Relaxed point defects in LiCu4BeMg9Al5Te20 (I-4)

Each is one defect in a periodic cell, named by the atoms that it adds and removes. Nearby atoms may have rearranged, and its site needn't be the most stable one. Unless it was free, the lattice is the bulk crystal's, which may come from another functional.

Li in place of one Te atom (Al10Be2Cu8Li3Mg18Te39, charge -3), loosely relaxed in r2SCAN+rVV10:
80
Lattice="0 0 12.3159 13.8909 0 0 0 13.8909 0" pbc="T T T"
Li 13.844 0.074 0.029
Mg 4.223 1.36 0.003
Be 6.915 6.991 0.006
Mg 1.295 9.682 0.042
Mg 9.75 12.612 0.033
Cu 2.69 5.477 0.151
Mg 11.116 3.645 0.446
Te 8.893 7.596 1.319
Te 6.542 2.036 1.378
Te 4.847 6.375 1.358
Te 0.645 4.639 1.516
Te 3.543 10.42 1.529
Te 7.474 11.918 1.483
Te 2.06 0.764 1.618
Te 12.961 9.044 1.568
Te 11.89 13.144 1.692
Li 9.002 3.134 2.274
Al 10.417 5.416 2.513
Mg 11.374 1.838 2.917
Mg 8.33 9.708 2.937
Mg 5.696 4.223 2.962
Mg 13.882 6.832 3.047
Al 4.191 8.337 2.999
Al 7.001 0.06 3.085
Al 1.438 2.814 3.174
Al 12.486 11.095 3.158
Mg 2.774 12.523 3.216
Te 8.031 4.875 4.265
Te 9.076 0.596 4.589
Te 3.546 3.438 4.617
Te 2.127 7.851 4.555
Te 6.205 8.91 4.568
Te 10.43 10.457 4.665
Te 4.97 13.4 4.703
Te 11.863 6.12 4.764
Te 0.573 11.843 4.82
Te 13.442 2.04 4.889
Li 7.126 6.777 6.038
Mg 8.303 2.812 6.074
Mg 2.703 5.624 6.117
Mg 5.625 11.109 6.121
Cu 9.815 12.517 6.109
Be 0.043 -0.001 6.175
Cu 4.09 1.465 6.217
Cu 12.538 4.085 6.228
Cu 1.403 9.786 6.156
Mg 11.149 8.281 6.255
Te 11.875 13.333 7.487
Te 2.039 0.591 7.575
Te 4.924 6.25 7.616
Te 7.853 11.673 7.65
Te 6.079 2.239 7.709
Te 10.476 3.469 7.693
Te 0.573 4.943 7.739
Te 13.389 8.967 7.73
Te 3.405 10.452 7.665
Te 9.008 7.587 7.877
Mg 6.929 13.867 9.108
Al 11.14 1.395 9.152
Mg 12.507 11.172 9.155
Al 2.757 12.495 9.178
Mg 1.236 2.734 9.278
Al 5.429 4.287 9.291
Mg 4.171 8.313 9.311
Al 8.355 9.667 9.317
Al 13.814 6.919 9.379
Mg 9.756 5.423 9.612
Te 9.05 0.797 10.638
Te 4.814 13.027 10.736
Te 3.419 3.549 10.829
Te 10.401 10.378 10.8
Te 0.764 11.905 10.769
Te 12.942 2.131 10.86
Te 2.035 7.469 10.88
Te 6.341 9.011 10.932
Te 7.35 4.927 10.96
Te 11.936 6.256 11.067
Cu 8.724 2.994 12.063
Cu 10.959 8.321 12.265
Cu 5.532 11.059 12.298

Li in place of one Te atom (Al10Be2Cu8Li3Mg18Te39, charge +2, atomic moments summing to 0.4 μB), relaxed in r2SCAN+rVV10:
80
Lattice="0 0 12.3159 13.8909 0 0 0 13.8909 0" pbc="T T T"
Cu 8.337 2.834 0.012
Cu 11.062 8.408 0.04
Mg 1.316 9.698 0.037
Cu 5.577 10.992 0.004
Mg 12.567 4.282 0.078
Cu 2.893 5.61 0.075
Mg 9.618 12.576 0.127
Li 0.348 0.17 0.261
Te 5 6.356 1.332
Te 9.016 7.523 1.351
Te 10.339 3.501 1.504
Te 3.557 10.411 1.499
Te 6.457 2.023 1.624
Te 0.956 4.684 1.554
Te 13.017 9.116 1.591
Te 7.442 11.855 1.554
Te 11.955 13.191 1.554
Al 4.264 8.314 2.907
Al 9.681 5.544 2.99
Mg 0.06 6.901 2.997
Mg 8.348 9.663 3.019
Mg 5.512 4.23 3.061
Mg 11.047 1.414 3.185
Al 12.475 11.135 3.153
Al 6.912 13.835 3.179
Al 0.913 3.938 4.14
Mg 3.06 11.334 4.058
Te 11.755 6.075 4.525
Te 2.234 7.832 4.527
Te 7.702 4.976 4.591
Te 6.15 9.036 4.583
Te 8.939 0.515 4.75
Te 13.31 1.823 4.731
Te 3.453 3.367 4.703
Te 10.443 10.518 4.661
Te 4.84 13.382 4.724
Te 0.481 11.92 4.822
Cu 12.767 4.082 5.891
Cu 1.54 9.863 6.004
Mg 11.208 8.278 6.123
Mg 8.313 2.809 6.189
Mg 2.892 5.639 6.187
Li 7.037 7.041 6.171
Mg 5.751 11.242 6.246
Cu 9.888 12.495 6.222
Be 0.01 0.004 6.278
Cu 4.117 1.45 6.288
Te 2.045 0.587 7.548
Te 13.516 8.894 7.54
Te 10.642 3.551 7.556
Te 11.893 13.328 7.638
Te 0.62 4.928 7.651
Te 3.452 10.469 7.65
Te 6.104 2.185 7.786
Te 5.033 6.267 7.782
Te 9.069 7.74 7.786
Te 7.955 11.732 7.776
Mg 12.608 10.965 9.047
Al 11.15 1.549 9.102
Al 2.756 12.516 9.135
Mg 1.414 2.762 9.163
Mg 7.019 13.874 9.222
Al 5.566 4.255 9.335
Mg 9.755 5.547 9.332
Al 0.048 6.927 9.253
Mg 4.245 8.367 9.374
Al 8.45 9.706 9.373
Te 4.826 12.93 10.738
Te 9.175 0.902 10.766
Te 13.151 2.046 10.79
Te 3.488 3.607 10.84
Te 11.903 6.469 10.844
Te 0.767 11.942 10.781
Te 2.052 7.508 10.852
Te 10.505 10.441 10.854
Li 12.087 13.267 10.883
Te 7.553 4.894 10.97
Te 6.465 8.981 10.981
Mg 4.782 1.482 11.913
Be 7.023 6.937 12.308

Li in place of one Te atom (Al10Be2Cu8Li3Mg18Te39, charge -2, atomic moments summing to 0.3 μB), loosely relaxed in r2SCAN+rVV10:
80
Lattice="0 0 12.3159 13.8909 0 0 0 13.8909 0" pbc="T T T"
Mg 4.222 1.348 0
Be 6.929 6.983 0.002
Mg 1.285 9.689 0.031
Mg 9.735 12.569 0.012
Cu 2.685 5.469 0.142
Mg 11.197 3.703 0.565
Te 4.85 6.381 1.344
Te 8.884 7.671 1.323
Te 6.534 2.05 1.399
Te 0.617 4.627 1.497
Te 3.534 10.415 1.518
Te 7.461 11.92 1.473
Te 2.066 0.759 1.622
Te 12.972 9.019 1.578
Te 11.945 13.031 1.594
Li 8.992 3.127 2.438
Al 10.279 5.573 2.508
Mg 11.349 1.583 2.825
Mg 5.654 4.237 2.974
Al 4.185 8.342 2.995
Mg 8.315 9.756 2.993
Al 6.997 0.055 3.076
Mg 0.012 6.814 3.06
Al 1.418 2.807 3.16
Al 12.511 11.058 3.178
Mg 2.784 12.514 3.217
Te 7.986 4.916 4.292
Te 9.095 0.614 4.555
Te 3.513 3.444 4.623
Te 2.143 7.823 4.575
Te 6.188 8.921 4.58
Te 11.824 6.126 4.719
Te 10.441 10.484 4.68
Te 4.98 13.41 4.704
Te 13.375 2.024 4.814
Te 0.582 11.833 4.829
Li 7.06 6.791 6.048
Mg 8.31 2.825 6.073
Mg 5.626 11.125 6.138
Cu 9.828 12.545 6.121
Be 0.028 0.012 6.151
Cu 4.087 1.47 6.21
Cu 12.515 4.079 6.171
Mg 2.735 5.619 6.169
Mg 11.166 8.288 6.235
Cu 1.4 9.763 6.163
Te 11.883 13.354 7.492
Te 2.03 0.604 7.553
Te 6.095 2.225 7.7
Te 10.483 3.476 7.674
Te 0.543 4.923 7.709
Te 4.953 6.215 7.708
Te 13.384 8.941 7.745
Te 3.405 10.444 7.66
Te 7.856 11.719 7.661
Te 8.969 7.651 7.796
Mg 6.944 0.001 9.148
Mg 12.517 11.176 9.138
Al 11.171 1.42 9.156
Al 2.754 12.499 9.151
Mg 1.268 2.747 9.276
Al 5.528 4.239 9.343
Mg 4.143 8.316 9.33
Al 8.347 9.691 9.302
Al 13.796 6.878 9.375
Mg 9.757 5.538 9.458
Te 9.095 0.807 10.666
Te 0.771 11.908 10.747
Te 4.808 13.025 10.725
Te 3.468 3.556 10.834
Te 10.406 10.365 10.771
Te 12.959 2.172 10.868
Te 1.995 7.451 10.886
Te 6.344 9 10.926
Te 7.496 4.896 11.012
Te 11.877 6.25 11.054
Cu 8.7 2.867 12.216
Li 13.889 0.092 12.3
Cu 10.976 8.337 12.271
Cu 5.518 11.049 12.284

Cu in place of one Te atom (Al10Be2Cu9Li2Mg18Te39, charge -3), loosely relaxed in r2SCAN+rVV10:
80
Lattice="0 0 12.3159 13.8909 0 0 0 13.8909 0" pbc="T T T"
Be 6.878 7.005 0.033
Cu 10.954 8.317 0.042
Cu 5.552 11.116 0.012
Li 0.094 0.019 0.068
Mg 4.561 1.503 0.08
Mg 11.551 3.685 0.145
Cu 2.662 5.457 0.143
Mg 1.305 9.673 0.057
Mg 9.8 12.7 0.069
Te 4.813 6.359 1.391
Te 8.873 7.523 1.378
Te 6.94 2.245 1.53
Te 0.576 4.594 1.474
Te 3.555 10.426 1.529
Te 7.512 11.995 1.498
Te 2.255 0.808 1.565
Cu 9.546 3.206 1.553
Te 12.98 9.031 1.592
Te 11.971 13.127 1.709
Al 9.515 5.139 2.815
Mg 11.07 1.725 2.87
Mg 8.325 9.73 2.914
Mg 13.781 6.769 3.045
Al 4.149 8.336 3.013
Al 7.098 0.141 3.135
Al 1.385 2.754 3.137
Mg 5.684 4.251 3.074
Al 12.502 11.068 3.187
Mg 2.816 12.549 3.204
Te 11.597 5.972 4.522
Te 2.056 7.838 4.539
Te 3.454 3.434 4.608
Te 6.169 8.979 4.551
Te 10.432 10.396 4.674
Te 5.01 13.442 4.687
Te 9.092 0.557 4.76
Te 13.318 1.996 4.768
Te 7.621 5.083 4.807
Te 0.607 11.839 4.802
Cu 12.456 4.082 6.091
Mg 2.653 5.628 6.096
Mg 5.62 11.16 6.126
Be 0.005 13.88 6.112
Cu 4.079 1.472 6.19
Mg 8.265 2.806 6.18
Mg 11.083 8.113 6.181
Cu 1.404 9.786 6.172
Cu 9.812 12.415 6.17
Li 6.988 7.111 6.376
Te 2.025 0.579 7.51
Te 11.901 13.259 7.473
Te 13.337 8.921 7.649
Te 10.508 3.456 7.709
Te 0.489 4.934 7.658
Te 4.789 6.273 7.691
Te 3.409 10.473 7.68
Te 7.852 11.609 7.701
Te 6.014 2.219 7.755
Te 9.079 7.53 8.029
Al 11.178 1.344 9.091
Mg 6.922 13.834 9.108
Mg 1.3 2.743 9.17
Mg 12.498 11.103 9.155
Al 2.754 12.531 9.179
Al 5.357 4.289 9.29
Al 13.863 6.933 9.323
Mg 4.172 8.37 9.373
Al 8.408 9.64 9.396
Mg 9.814 5.268 9.798
Te 9.084 0.793 10.574
Te 13.085 1.969 10.741
Te 0.77 11.855 10.743
Te 3.397 3.522 10.848
Te 4.809 13.081 10.77
Te 7.244 4.97 10.937
Te 2.037 7.464 10.884
Te 10.421 10.396 10.891
Te 6.354 9.04 10.986
Te 12.014 6.339 11.051
Cu 9.114 3.25 11.531

Cu in place of one Te atom (Al10Be2Cu9Li2Mg18Te39, charge -2, atomic moments summing to 0.4 μB), loosely relaxed in r2SCAN+rVV10:
80
Lattice="0 0 12.3159 13.8909 0 0 0 13.8909 0" pbc="T T T"
Li 0.015 0.003 0.001
Cu 11.088 8.36 0.007
Cu 5.477 10.968 0.022
Mg 9.7 12.5 0.012
Be 7.083 6.619 0.154
Cu 5.163 6.869 1.05
Cu 2.891 6.334 1.219
Te 9.1 7.427 1.352
Te 6.412 2.033 1.463
Te 10.388 3.428 1.497
Te 7.457 11.851 1.489
Te 2.02 0.814 1.603
Te 0.856 4.799 1.64
Te 13.033 9.116 1.566
Te 3.433 10.586 1.559
Te 11.885 13.111 1.61
Mg 5.467 4.685 2.309
Al 3.809 8.152 2.622
Mg 8.216 9.571 2.948
Al 6.938 0.02 3.05
Al 9.7 5.473 3.015
Mg 13.85 6.96 3.146
Mg 11.185 1.379 3.207
Al 1.494 2.796 3.231
Al 12.467 11.106 3.189
Mg 2.716 12.608 3.253
Te 5.95 8.77 4.303
Te 7.571 4.871 4.372
Te 3.631 3.499 4.519
Te 11.698 6.027 4.646
Te 10.384 10.421 4.625
Te 8.969 0.532 4.659
Te 2.049 7.886 4.67
Te 4.963 13.356 4.713
Te 13.39 2.042 4.834
Te 0.531 11.85 4.858
Li 6.912 6.911 6.039
Mg 5.604 10.953 5.994
Cu 4.099 1.498 6.111
Mg 8.21 2.797 6.071
Mg 2.801 5.629 6.103
Cu 9.799 12.448 6.128
Be 0.006 0.001 6.182
Cu 12.524 4.087 6.18
Mg 11.118 8.25 6.22
Cu 1.393 9.825 6.238
Te 2.076 0.557 7.481
Te 11.845 13.312 7.49
Te 10.474 3.432 7.606
Te 7.793 11.685 7.598
Te 6.054 2.17 7.719
Te 0.6 4.917 7.662
Te 8.892 7.698 7.739
Te 13.365 8.915 7.721
Te 3.453 10.356 7.705
Te 4.942 6.188 7.797
Al 11.132 1.394 9.117
Mg 12.449 11.116 9.147
Al 2.799 12.459 9.11
Mg 6.945 13.835 9.137
Mg 1.521 2.749 9.167
Mg 9.735 5.562 9.267
Al 0.117 6.911 9.331
Al 5.537 4.17 9.37
Al 8.15 9.681 9.366
Mg 4.226 8.28 9.495
Te 9.119 0.794 10.703
Te 13.156 2.01 10.664
Te 0.752 11.901 10.653
Te 4.824 12.946 10.728
Te 11.904 6.399 10.824
Te 10.337 10.303 10.781
Te 3.519 3.599 10.906
Te 7.628 4.787 10.899
Te 2.085 7.393 11.058
Te 6.343 8.759 11.245
Mg 4.227 1.304 12.269
Cu 8.393 2.737 12.277
Mg 12.589 4.172 12.3
Mg 1.356 9.763 12.301

Cu in place of one Mg atom (Al10Be2Cu9Li2Mg17Te40, charge -1), relaxed in r2SCAN+rVV10:
80
Lattice="0 0 12.3159 13.8909 0 0 0 13.8909 0" pbc="T T T"
Mg 4.196 1.303 0.001
Mg 12.579 4.19 0.005
Cu 2.865 5.537 0.038
Be 6.942 6.957 -0.001
Cu 11.02 8.387 0.028
Mg 1.324 9.709 0.005
Mg 9.691 12.574 0.002
Te 4.915 6.417 1.364
Te 8.969 7.524 1.36
Te 6.421 1.995 1.487
Te 10.351 3.48 1.501
Te 3.534 10.423 1.511
Te 7.463 11.884 1.476
Te 2.036 0.73 1.632
Te 0.899 4.778 1.58
Te 12.992 9.118 1.574
Te 11.877 13.144 1.599
Mg 5.556 4.195 2.952
Al 9.686 5.54 2.977
Al 4.25 8.405 3.032
Mg 8.264 9.705 3.02
Mg 0.016 6.957 3.082
Al 6.902 13.863 3.128
Mg 11.124 1.388 3.203
Al 1.43 2.743 3.18
Al 12.472 11.147 3.186
Mg 2.831 12.499 3.264
Te 7.691 4.946 4.558
Te 11.727 6.057 4.572
Te 2.174 7.849 4.584
Te 8.955 0.516 4.697
Te 3.481 3.397 4.662
Te 6.143 9.1 4.656
Te 10.417 10.486 4.659
Te 13.337 2.036 4.808
Te 0.559 11.856 4.813
Te 4.994 13.254 4.799
Cu 12.464 4.093 6.125
Li 6.924 7.011 6.132
Cu 4.108 1.369 6.152
Mg 8.248 2.754 6.155
Mg 2.767 5.636 6.151
Mg 11.137 8.269 6.163
Cu 1.478 9.829 6.163
Cu 5.617 11.148 6.171
Cu 9.743 12.443 6.234
Be 0 13.885 6.162
Te 2.034 0.552 7.501
Te 11.84 13.331 7.504
Te 0.523 4.938 7.628
Te 13.391 8.959 7.621
Te 3.532 10.472 7.563
Te 7.707 11.666 7.628
Te 6.043 2.166 7.739
Te 10.476 3.471 7.663
Te 4.933 6.199 7.769
Te 8.965 7.692 7.765
Al 11.134 1.409 9.139
Mg 1.397 2.748 9.115
Mg 12.5 11.132 9.118
Al 2.783 12.429 9.09
Al 0.01 6.955 9.241
Mg 6.946 13.824 9.171
Al 5.528 4.196 9.336
Mg 4.187 8.405 9.3
Al 8.329 9.738 9.284
Mg 9.7 5.561 9.361
Te 9.091 0.88 10.719
Te 13.138 2.014 10.712
Te 0.772 11.865 10.684
Te 4.782 13 10.727
Te 3.474 3.536 10.825
Te 2.031 7.48 10.837
Te 10.394 10.366 10.79
Te 11.887 6.432 10.855
Te 7.499 4.91 10.979
Te 6.387 8.982 10.955
Cu 8.359 2.839 12.285
Cu 5.518 11.037 12.281
Li 0.026 13.877 12.313

Cu in place of one Al atom (Al9Be2Cu9Li2Mg18Te40, charge -2), relaxed in r2SCAN+rVV10:
80
Lattice="0 0 12.3159 13.8909 0 0 0 13.8909 0" pbc="T T T"
Cu 2.838 5.563 0.025
Be 6.945 6.943 0.009
Cu 11.03 8.315 0.02
Te 4.922 6.383 1.36
Te 8.963 7.504 1.363
Te 6.42 2.001 1.456
Te 10.357 3.471 1.507
Te 3.531 10.419 1.51
Te 7.47 11.888 1.459
Te 2.029 0.756 1.599
Te 0.884 4.773 1.571
Te 12.997 9.117 1.569
Te 11.861 13.134 1.596
Mg 5.559 4.188 2.96
Al 9.705 5.534 2.984
Al 4.182 8.352 2.983
Mg 8.333 9.702 2.963
Al 6.946 0 3.079
Mg -0.001 6.948 3.082
Mg 11.134 1.387 3.192
Al 1.41 2.76 3.173
Al 12.479 11.13 3.171
Mg 2.76 12.504 3.194
Te 3.475 3.413 4.646
Te 7.7 4.915 4.557
Te 11.716 6.052 4.588
Te 2.171 7.838 4.59
Te 6.188 8.97 4.555
Te 10.417 10.476 4.648
Te 8.948 0.525 4.698
Te 4.944 13.365 4.701
Te 13.331 2.017 4.794
Te 0.561 11.871 4.793
Cu 12.521 4.089 6.135
Cu 1.369 9.807 6.139
Be 0.002 13.889 6.147
Cu 4.081 1.428 6.191
Mg 8.272 2.764 6.19
Mg 2.68 5.598 6.205
Li 6.946 6.944 6.165
Mg 11.211 8.291 6.207
Mg 5.619 11.123 6.19
Cu 9.811 12.464 6.19
Te 2.031 0.545 7.509
Te 11.863 13.343 7.51
Te 0.494 4.976 7.64
Te 13.397 8.918 7.641
Te 6.045 2.174 7.745
Te 10.491 3.494 7.66
Te 3.4 10.394 7.664
Te 7.846 11.718 7.742
Te 4.916 6.204 7.756
Te 8.975 7.687 7.757
Mg 1.356 2.832 9.038
Mg 12.538 11.059 9.045
Al 11.166 1.443 9.128
Al 2.727 12.446 9.13
Mg 6.948 0 9.235
Cu 0.006 6.953 9.237
Al 5.502 4.22 9.343
Al 8.389 9.672 9.342
Mg 9.78 5.591 9.426
Mg 4.115 8.299 9.431
Te 9.12 0.901 10.727
Te 13.151 2.028 10.713
Te 0.743 11.86 10.717
Te 4.774 12.988 10.726
Te 3.449 3.542 10.809
Te 11.921 6.456 10.828
Te 1.973 7.437 10.833
Te 10.44 10.345 10.809
Te 7.494 4.917 10.96
Te 6.4 8.975 10.963
Li 0.001 0 12.307
Mg 4.181 1.324 12.28
Cu 8.37 2.865 12.28
Mg 12.542 4.266 12.261
Mg 1.345 9.623 12.267
Cu 5.516 11.025 12.282
Mg 9.708 12.563 12.281

Cu in place of one Al atom (Al9Be2Cu9Li2Mg18Te40, charge -1, atomic moments summing to 0.8 μB), relaxed in r2SCAN+rVV10:
80
Lattice="0 0 12.3159 13.8909 0 0 0 13.8909 0" pbc="T T T"
Cu 2.853 5.548 0.021
Cu 11.02 8.326 0.031
Te 4.914 6.388 1.346
Te 8.954 7.501 1.365
Te 6.422 2.001 1.456
Te 10.357 3.471 1.512
Te 3.518 10.404 1.48
Te 7.469 11.886 1.46
Te 2.02 0.755 1.602
Te 0.892 4.778 1.578
Te 12.986 9.114 1.572
Te 11.867 13.146 1.605
Mg 5.557 4.182 2.954
Al 9.697 5.531 2.986
Al 4.182 8.362 2.977
Mg 8.333 9.705 2.965
Al 6.946 0 3.079
Mg 0.002 6.952 3.079
Mg 11.135 1.394 3.208
Al 1.426 2.76 3.174
Al 12.476 11.141 3.173
Mg 2.761 12.496 3.181
Te 6.186 8.967 4.549
Te 3.483 3.409 4.649
Te 7.694 4.923 4.555
Te 11.724 6.062 4.59
Te 2.17 7.847 4.583
Te 10.419 10.48 4.648
Te 8.948 0.527 4.701
Te 4.938 13.362 4.692
Te 13.351 2.043 4.82
Te 0.561 11.879 4.791
Cu 1.374 9.811 6.129
Be 0.006 0.002 6.159
Cu 4.086 1.421 6.188
Mg 8.269 2.769 6.183
Cu 12.51 4.104 6.151
Mg 2.716 5.612 6.173
Li 6.948 6.95 6.164
Mg 11.198 8.299 6.2
Mg 5.623 11.126 6.18
Cu 9.809 12.465 6.189
Te 2.038 0.546 7.51
Te 11.86 13.344 7.506
Te 0.537 4.968 7.649
Te 13.402 8.93 7.64
Te 6.048 2.17 7.74
Te 10.492 3.501 7.68
Te 3.398 10.4 7.657
Te 7.846 11.72 7.739
Te 4.922 6.198 7.754
Te 8.979 7.693 7.757
Al 11.162 1.431 9.137
Mg 1.37 2.798 9.07
Mg 12.517 11.075 9.054
Al 2.732 12.45 9.134
Mg 6.948 -0.001 9.236
Cu 13.849 6.945 9.219
Al 5.516 4.212 9.336
Al 8.378 9.68 9.338
Mg 9.769 5.607 9.423
Mg 4.12 8.299 9.396
Te 9.118 0.9 10.732
Te 13.149 2.024 10.717
Te 0.737 11.855 10.709
Te 4.775 12.986 10.727
Te 3.468 3.53 10.812
Te 1.954 7.385 10.815
Te 10.43 10.344 10.813
Te 11.931 6.457 10.861
Te 7.502 4.913 10.961
Te 6.384 8.975 10.958
Mg 4.184 1.31 12.293
Cu 8.371 2.863 12.284
Mg 12.554 4.242 12.286
Be 6.942 6.943 12.31
Mg 1.31 9.621 12.256
Cu 5.52 11.028 12.283
Mg 9.71 12.568 12.292
Li 0.001 13.886 12.306

Mg in place of one Te atom (Al10Be2Cu8Li2Mg19Te39, charge +4), relaxed in r2SCAN+rVV10:
80
Lattice="0 0 12.3159 13.8909 0 0 0 13.8909 0" pbc="T T T"
Cu 2.673 5.508 0.034
Li 0.005 0.03 0.07
Mg 9.782 12.541 0.066
Te 8.981 7.643 1.219
Te 4.82 6.456 1.252
Te 7.431 11.897 1.361
Te 6.207 1.95 1.511
Te 13.044 9.097 1.491
Te 3.541 10.444 1.492
Te 2.045 0.741 1.644
Te 11.864 13.248 1.717
Te 0.888 4.805 1.775
Mg 8.634 2.532 2.703
Mg 5.272 4.283 2.861
Mg 8.288 9.816 2.932
Al 4.191 8.398 2.956
Al 12.543 11.099 3.045
Mg 0.049 7.069 3.11
Al 6.756 13.691 3.08
Al 1.438 2.693 3.229
Mg 2.725 12.464 3.209
Al 9.623 6.275 3.267
Te 7.779 4.73 4.246
Mg 11.608 13.817 4.416
Te 6.252 8.861 4.513
Te 8.817 0.578 4.638
Te 11.762 6.083 4.613
Te 2.206 7.898 4.596
Te 10.454 10.528 4.572
Te 3.464 3.396 4.73
Te 0.498 11.898 4.81
Te 4.871 13.282 4.772
Te 13.328 2.08 4.856
Li 6.971 6.839 6.133
Cu 1.471 9.869 6.094
Be 0.095 0.099 6.204
Cu 4.146 1.414 6.202
Cu 12.473 4.1 6.194
Mg 2.744 5.675 6.159
Mg 11.142 8.355 6.208
Mg 5.676 11.018 6.172
Cu 9.92 12.443 6.198
Mg 8.222 2.768 6.329
Te 2.111 0.518 7.49
Te 11.887 13.442 7.53
Te 0.501 5.004 7.623
Te 13.401 9.054 7.559
Te 10.463 3.552 7.668
Te 4.955 6.177 7.731
Te 8.957 7.7 7.729
Te 3.43 10.39 7.656
Te 7.897 11.769 7.683
Te 6.031 2.151 7.812
Mg 1.394 2.726 8.984
Mg 12.55 11.164 9.115
Al 2.779 12.436 9.125
Al 11.162 1.56 9.173
Al 13.831 7.06 9.173
Al 5.482 4.221 9.345
Mg 4.18 8.3 9.332
Al 8.378 9.72 9.29
Mg 7.019 13.886 9.276
Mg 9.682 5.603 9.381
Te 13.205 2.033 10.711
Te 0.766 11.942 10.71
Te 4.825 12.958 10.692
Te 9.206 0.896 10.83
Te 3.392 3.575 10.788
Te 11.869 6.471 10.834
Te 1.959 7.464 10.806
Te 10.432 10.407 10.755
Te 6.395 8.988 10.909
Te 7.476 4.934 10.997
Mg 13.582 4.545 11.698
Cu 7.862 2.653 12.028
Mg 3.986 1.244 12.101
Cu 5.477 10.988 12.23
Be 6.86 6.976 12.286
Cu 11.087 8.463 12.274
Mg 1.364 9.742 12.252

Mg in place of one Te atom (Al10Be2Cu8Li2Mg19Te39, charge -2), relaxed in r2SCAN+rVV10:
80
Lattice="0 0 12.3159 13.8909 0 0 0 13.8909 0" pbc="T T T"
Li 0.048 0.091 0.015
Mg 12.588 4.209 0.018
Mg 1.402 9.729 0.041
Mg 9.713 12.559 0.032
Mg 4.265 1.506 0.056
Cu 11.033 8.376 0.06
Mg 4.694 6.422 0.791
Cu 3.346 4.228 0.899
Te 8.936 7.49 1.272
Te 6.563 1.918 1.487
Te 10.371 3.482 1.501
Te 7.495 11.789 1.48
Te 2.062 0.865 1.636
Te 0.872 4.806 1.631
Te 13.025 9.123 1.576
Te 3.541 10.448 1.585
Te 11.91 13.161 1.604
Mg 5.192 4.118 2.653
Al 9.583 5.542 2.93
Al 4.063 8.074 2.894
Mg 8.261 9.59 3.002
Al 7.004 13.809 3.067
Mg 11.163 1.411 3.198
Mg 13.879 6.981 3.161
Al 12.493 11.143 3.174
Mg 2.781 12.549 3.17
Al 1.449 2.825 3.256
Te 7.461 4.932 4.329
Te 6.091 8.933 4.54
Te 11.621 6.072 4.556
Te 10.422 10.474 4.631
Te 8.988 0.541 4.68
Te 2.043 7.938 4.722
Te 4.966 13.377 4.692
Te 13.339 2.05 4.839
Te 3.45 3.418 4.806
Te 0.565 11.89 4.809
Mg 8.172 2.84 6.007
Cu 12.44 4.13 6.099
Li 6.97 6.947 6.09
Mg 5.633 11.101 6.129
Be 0.006 0.006 6.157
Cu 4.107 1.394 6.241
Mg 2.728 5.711 6.183
Mg 11.16 8.285 6.182
Cu 9.849 12.485 6.15
Cu 1.376 9.893 6.253
Te 2.039 0.515 7.513
Te 11.879 13.33 7.509
Te 10.433 3.449 7.564
Te 0.472 5.006 7.636
Te 6.089 2.177 7.725
Te 8.965 7.744 7.747
Te 13.35 8.993 7.735
Te 3.43 10.452 7.72
Te 7.852 11.809 7.663
Te 4.95 6.234 7.762
Mg 1.364 2.766 9.013
Al 11.116 1.427 9.094
Mg 6.932 0.008 9.246
Mg 12.514 11.182 9.197
Al 2.783 12.495 9.207
Al 5.564 4.218 9.309
Mg 9.764 5.567 9.266
Al 0.068 6.984 9.335
Al 8.342 9.792 9.29
Mg 4.201 8.341 9.413
Te 9.137 0.859 10.729
Te 13.123 2.06 10.657
Te 3.435 3.549 10.679
Te 10.413 10.365 10.818
Te 0.771 11.91 10.77
Te 4.786 13.074 10.815
Te 7.608 4.867 10.859
Te 11.887 6.442 10.861
Te 6.439 9.004 10.935
Te 2.091 7.428 10.975
Be 6.958 6.904 12.122
Cu 8.419 2.843 12.253
Cu 5.485 11.025 12.297

Mg in place of one Te atom (Al10Be2Cu8Li2Mg19Te39, charge -4), loosely relaxed in r2SCAN+rVV10:
80
Lattice="0 0 12.3159 13.8909 0 0 0 13.8909 0" pbc="T T T"
Cu 2.914 5.58 0.037
Mg 1.27 9.655 0.033
Mg 9.704 12.589 0.032
Li 13.758 13.886 0.008
Mg 12.565 3.987 0.126
Cu 10.207 3.091 0.471
Te 8.935 7.521 1.271
Te 4.924 6.463 1.373
Te 6.229 1.996 1.526
Te 3.505 10.442 1.511
Te 7.43 11.917 1.509
Te 1.921 0.771 1.624
Te 0.995 4.789 1.583
Te 12.946 9.048 1.581
Al 10.57 5.043 1.721
Te 11.817 13.116 1.702
Mg 11.477 2.034 2.414
Mg 8.645 3.225 2.493
Mg 8.328 9.635 2.889
Al 4.141 8.371 3.006
Al 6.889 0.024 3.145
Mg 5.386 4.233 3.058
Mg 13.621 6.771 3.107
Al 1.326 2.784 3.231
Al 12.404 11.072 3.171
Mg 2.71 12.524 3.191
Te 7.572 4.829 4.549
Te 2.039 7.848 4.497
Te 8.988 0.673 4.559
Te 11.505 6.017 4.617
Te 6.175 8.937 4.565
Te 3.371 3.377 4.749
Te 10.359 10.419 4.686
Te 4.887 13.331 4.735
Te 13.205 2.071 4.8
Te 0.505 11.863 4.773
Be 13.813 0.021 6.086
Mg 2.694 5.698 6.107
Cu 1.398 9.811 6.081
Cu 9.731 12.532 6.054
Mg 8.213 2.786 6.24
Cu 12.324 4.151 6.18
Li 7.137 6.922 6.196
Mg 5.642 11.105 6.177
Cu 4.11 1.408 6.251
Mg 11.029 8.135 6.253
Te 1.994 0.508 7.449
Te 11.801 13.325 7.444
Te 0.486 5.009 7.572
Te 4.909 6.229 7.644
Te 13.34 9.02 7.583
Te 3.378 10.427 7.638
Te 7.834 11.767 7.719
Te 6.024 2.146 7.838
Te 10.404 3.523 7.856
Te 9.028 7.522 8.031
Mg 1.391 2.798 8.95
Al 11.144 1.387 9.143
Mg 12.472 11.164 9.097
Al 2.716 12.475 9.134
Al 0.013 7.023 9.208
Mg 7.047 0.024 9.345
Al 5.471 4.29 9.321
Mg 4.238 8.338 9.297
Al 8.392 9.659 9.266
Te 13.27 1.958 10.553
Mg 9.989 4.523 10.63
Te 3.368 3.589 10.741
Te 0.737 11.852 10.732
Te 4.738 13.057 10.738
Te 2.079 7.515 10.806
Te 10.406 10.404 10.789
Te 9.175 0.961 10.869
Te 12.084 6.428 10.9
Te 6.357 9.09 10.913
Te 7.249 4.925 11.065
Be 6.96 7.061 12.25
Mg 4.034 1.386 12.264
Cu 10.981 8.351 12.262
Cu 5.494 11.103 12.295
